Relaxed structures: AgAl with Ga on 5 of 10 Al sites

The cell and atoms relaxed within their starting symmetry. The learned potential PET-MAD chose the sites of any additives.

The crystal (Ag2AlGa), relaxed in r2SCAN:
{"group": "R3m", "cell": {"a": 2.955, "c": 26.595}, "sites": [["Ag", "3a", 0, 0, 0.122], ["Ag", "3a", 0, 0, 0.877], ["Al", "3a", 0, 0, 0.3747], ["Ga", "3a", 0, 0, 0.6263]]}
